Relaxed structures from a DFT study of interstitial H in amorphous In-Ga-Zn oxide (In:Ga:Zn = 2:1:3)

They can include metastable forms and reference structures, such as a clean host or a free molecule. Learned potentials proposed many of the starting structures, and made any amorphous part.

A periodic cell (Ga12HIn24O90Zn36, charge -1), relaxed in r2SCAN:
163
Lattice="12.6289 0 0 0 12.6289 0 0 0 12.6289" pbc="T T T"
O 4.574 1.142 0.055
O 8.42 2.716 0.1
Zn 4.309 5.471 0.444
O 5.865 4.268 0.51
O 10.384 4.914 0.543
Zn 11.827 11.886 0.516
O 0.325 7.017 0.698
O 7.751 7.084 0.709
O 0.63 3.692 0.821
O 8.604 10.346 0.801
O 0.68 0.524 0.87
Zn 11.882 8.727 1.093
In 6.62 11.35 1.14
Zn 9.087 1.355 1.215
Zn 8.988 5.913 1.627
O 2.127 10.159 1.744
Zn 1.429 2.213 1.777
In 1.444 5.572 1.804
In 11.441 3.686 1.925
Zn 4.505 1.147 1.961
In 5.88 7.937 2.064
Zn 1.761 12.04 2.07
O 6.149 2.247 2.25
O 8.146 0.021 2.318
O 4.97 5.926 2.269
O 10.927 11.731 2.262
Ga 6.111 4.208 2.423
Ga 9.223 11.101 2.416
O 2.768 1.176 2.741
O 10.038 2.316 2.725
O 6.632 9.953 2.749
O 5.404 12.205 2.72
O 7.869 4.709 2.885
O 11.811 8.856 2.976
O 2.525 4.173 3.084
O 12.401 5.141 3.112
O 9.738 6.9 3.09
O 2.245 7.086 3.115
Ga 2.472 8.933 3.117
O 0.087 2.391 3.211
In 11.505 0.733 3.43
Zn 11.646 6.88 3.372
O 4.255 8.96 3.59
O 0.607 12.082 3.65
Ga 5.021 10.7 3.78
In 6.752 0.873 3.879
O 6.722 7.593 3.938
Zn 8.962 3.404 4
In 3.769 5.766 4.02
O 9.11 10.276 4.025
Zn 3.775 2.669 4.131
O 5.107 4.058 4.074
Zn 12.537 10.335 4.166
Ga 7.552 9.235 4.353
In 0.937 3.905 4.544
In 8.286 6.269 4.489
O 3.439 11.421 4.527
Zn 10.418 8.68 4.584
In 2.112 0.415 4.748
O 1.523 9.323 4.675
O 4.922 1.316 5.046
O 7.581 2.514 5.102
O 9.623 4.715 5.332
O 11.914 6.955 5.322
O 6.08 10.059 5.298
O 10.969 0.423 5.379
O 2.23 2.387 5.42
O 8.765 8.145 5.491
Zn 4.847 8.396 5.524
O 7.803 12.47 5.491
O 2.08 5.496 5.601
Zn 6.095 3.783 5.721
In 1.29 7.481 5.695
O 11.375 10.003 5.711
Zn 9.859 11.398 5.717
O 12.093 3.383 5.939
O 4.564 6.452 5.885
O 7.081 5.413 5.977
Zn 11.338 5.251 6.091
In 2.697 10.588 6.302
O 1.338 12.147 6.501
Ga 7.995 1.401 6.559
Ga 11.332 1.814 6.564
O 3.255 8.664 6.636
Zn 8.579 4.669 7.001
Zn 6.258 6.776 7.043
In 6.782 11.124 7.017
In 4.642 1.217 7.101
O 8.903 10.575 7.212
O 9.657 1.706 7.273
Zn 1.567 2.461 7.284
O 4.891 3.47 7.267
In 3.519 5.211 7.327
O 4.561 11.55 7.301
Zn 8.718 8.513 7.417
Zn 11.809 9.187 7.426
O 6.707 8.581 7.586
O 6.655 0.757 7.738
O 0.748 7.952 7.679
O 12.522 1.634 8.037
O 11.571 5.451 8.027
O 8.681 6.37 8.028
O 7.821 3.335 8.104
O 1.878 4.159 8.234
O 2.944 1.369 8.268
Zn 2.535 8.551 8.475
In 0.552 12.161 8.501
O 5.692 5.898 8.711
O 10.456 8.314 8.679
O 2.166 10.671 8.68
O 11.783 10.626 8.801
In 0.771 6.037 8.909
Ga 10.316 6.481 8.853
O 2.842 6.638 8.93
Zn 9.043 2.213 9.046
Zn 9.297 10.997 9.031
Ga 3.898 11.207 8.995
In 6.083 3.801 9.214
O 7.068 10.936 9.156
Zn 6.361 9.136 9.441
Zn 3.039 2.812 9.558
Zn 7.483 6.453 9.564
O 4.352 9.405 9.561
Zn 12.485 3.012 9.678
O 9.185 0.293 9.793
In 6.798 0.182 9.949
Zn 4.255 6.038 10.138
O 4.67 12.399 10.113
O 10.549 2.682 10.321
O 4.252 4.056 10.268
O 12.393 0.174 10.447
O 6.638 2.16 10.396
H 3.866 9.241 10.403
O 0.228 7.556 10.498
In 11.537 9.314 10.485
O 0.149 4.808 10.59
O 10.012 5.87 10.565
O 7.378 8.052 10.626
Ga 10.721 0.839 10.732
O 1.514 2.397 10.743
O 7.431 4.865 10.733
O 9.61 10.242 10.806
In 9.259 4.085 11.451
Zn 1.254 0.715 11.621
Zn 1.551 4.035 11.739
O 4.951 6.819 11.734
In 11.623 6.223 11.842
Zn 1.711 7.261 11.82
O 2.804 8.825 11.777
O 2.451 11.79 11.835
Zn 8.926 11.694 11.897
Ga 4.266 12.149 11.886
Zn 6.696 5.984 12.14
In 8.678 8.614 12.117
O 7.192 12.58 12.108
O 10.688 8.146 12.263
O 12.594 10.181 12.393
O 10.33 0.366 12.483
In 6.381 2.3 12.468
O 2.488 5.554 12.528
Ga 1.838 10.19 12.505
Zn 4.636 8.649 12.55
O 5.042 10.627 12.585

A periodic cell (Ga12HIn24O90Zn36, charge -1), relaxed in HSE06:
163
Lattice="12.6289 0 0 0 12.6289 0 0 0 12.6289" pbc="T T T"
O 4.59 1.155 0.05
O 8.408 2.709 0.082
O 5.86 4.273 0.518
O 10.398 4.896 0.537
Zn 4.315 5.511 0.46
Zn 11.819 11.889 0.525
O 0.309 6.993 0.699
O 7.808 7.06 0.664
O 0.634 3.681 0.833
O 8.592 10.338 0.809
O 0.684 0.513 0.866
Zn 11.893 8.72 1.082
In 6.606 11.35 1.145
Zn 9.083 1.363 1.213
Zn 8.999 5.909 1.633
Zn 1.418 2.192 1.789
In 1.444 5.563 1.807
O 2.126 10.153 1.751
In 11.452 3.684 1.922
Zn 4.509 1.146 1.952
In 5.845 7.958 2.077
Zn 1.757 12.034 2.078
O 8.126 0.032 2.312
O 6.134 2.261 2.266
O 4.971 5.907 2.293
O 10.895 11.765 2.259
Ga 6.098 4.218 2.434
Ga 9.198 11.118 2.417
O 2.772 1.168 2.748
O 10.046 2.332 2.714
O 5.401 12.216 2.731
O 6.632 9.99 2.774
O 7.858 4.717 2.89
O 11.801 8.851 2.97
O 2.509 4.176 3.094
O 12.407 5.127 3.105
O 9.746 6.888 3.101
O 2.274 7.079 3.082
Ga 2.487 8.923 3.118
O 0.073 2.379 3.212
In 11.495 0.733 3.437
Zn 11.652 6.868 3.384
O 4.256 8.981 3.618
O 0.594 12.075 3.651
Ga 5.027 10.714 3.796
In 6.738 0.887 3.878
O 6.737 7.61 3.913
Zn 8.955 3.421 3.998
In 3.76 5.757 4.022
O 9.105 10.292 4.024
Zn 3.767 2.659 4.148
O 5.085 4.056 4.085
Zn 12.554 10.31 4.179
Ga 7.545 9.25 4.353
In 0.932 3.896 4.537
In 8.282 6.281 4.482
Zn 10.401 8.696 4.547
O 3.442 11.435 4.548
In 2.093 0.401 4.746
O 1.534 9.294 4.673
O 4.93 1.323 5.061
O 7.58 2.517 5.095
O 9.618 4.73 5.332
O 11.941 6.937 5.319
O 6.084 10.069 5.313
O 10.968 0.422 5.377
O 2.206 2.366 5.404
O 8.762 8.154 5.474
Zn 4.842 8.408 5.538
O 7.775 12.488 5.489
O 2.076 5.498 5.592
Zn 6.094 3.792 5.715
In 1.29 7.477 5.707
O 11.374 9.981 5.712
Zn 9.875 11.38 5.728
O 12.091 3.377 5.922
O 4.545 6.456 5.887
O 7.081 5.425 5.958
Zn 11.338 5.246 6.096
In 2.719 10.608 6.32
O 1.338 12.134 6.498
Ga 7.988 1.413 6.552
Ga 11.335 1.812 6.558
O 3.258 8.693 6.646
Zn 8.567 4.684 6.997
In 6.784 11.155 7.007
In 4.659 1.229 7.101
Zn 6.243 6.751 7.054
O 9.655 1.721 7.25
O 8.888 10.58 7.216
Zn 1.574 2.445 7.279
O 4.885 3.489 7.261
In 3.499 5.196 7.306
O 4.577 11.562 7.308
Zn 8.702 8.503 7.4
Zn 11.818 9.173 7.435
O 6.697 8.56 7.581
O 6.658 0.771 7.741
O 0.766 7.937 7.681
O 12.526 1.616 8.018
O 11.586 5.471 8.028
O 8.695 6.37 8.034
O 7.816 3.333 8.094
O 2.969 1.376 8.248
O 1.874 4.152 8.22
Zn 2.552 8.54 8.472
In 0.553 12.148 8.493
O 5.73 5.886 8.729
O 10.461 8.313 8.685
O 2.184 10.699 8.673
O 11.846 10.593 8.819
In 0.779 6.031 8.914
Ga 10.325 6.484 8.856
O 2.849 6.612 8.909
Zn 9.044 2.206 9.028
Ga 3.912 11.213 8.996
O 7.05 10.952 9.141
Zn 9.223 10.986 9.052
In 6.097 3.801 9.212
Zn 6.357 9.134 9.424
Zn 3.035 2.81 9.551
Zn 7.502 6.453 9.581
O 4.344 9.411 9.57
Zn 12.487 2.995 9.695
O 9.174 0.296 9.781
In 6.79 0.186 9.963
Zn 4.27 6.013 10.121
O 4.673 12.399 10.118
O 4.269 4.037 10.244
O 10.538 2.676 10.32
O 12.386 0.202 10.418
O 6.628 2.158 10.396
H 3.869 9.252 10.414
O 0.23 7.547 10.501
In 11.533 9.305 10.481
O 0.156 4.809 10.588
O 10.033 5.848 10.558
O 7.406 8.077 10.609
Ga 10.706 0.831 10.72
O 1.522 2.398 10.749
O 7.453 4.856 10.741
O 9.617 10.243 10.81
In 9.267 4.082 11.459
Zn 1.243 0.704 11.612
O 4.952 6.804 11.713
Zn 1.54 4.037 11.752
In 11.623 6.223 11.834
Zn 1.705 7.264 11.839
O 2.799 8.827 11.788
O 2.458 11.795 11.845
Zn 8.921 11.681 11.913
Ga 4.27 12.163 11.888
Zn 6.694 5.981 12.145
In 8.684 8.61 12.119
O 7.187 12.555 12.1
O 10.694 8.15 12.243
O 12.602 10.184 12.4
O 10.326 0.359 12.468
In 6.37 2.333 12.455
O 2.486 5.553 12.549
Ga 1.846 10.197 12.511
Zn 4.633 8.643 12.575
O 5.032 10.654 12.597
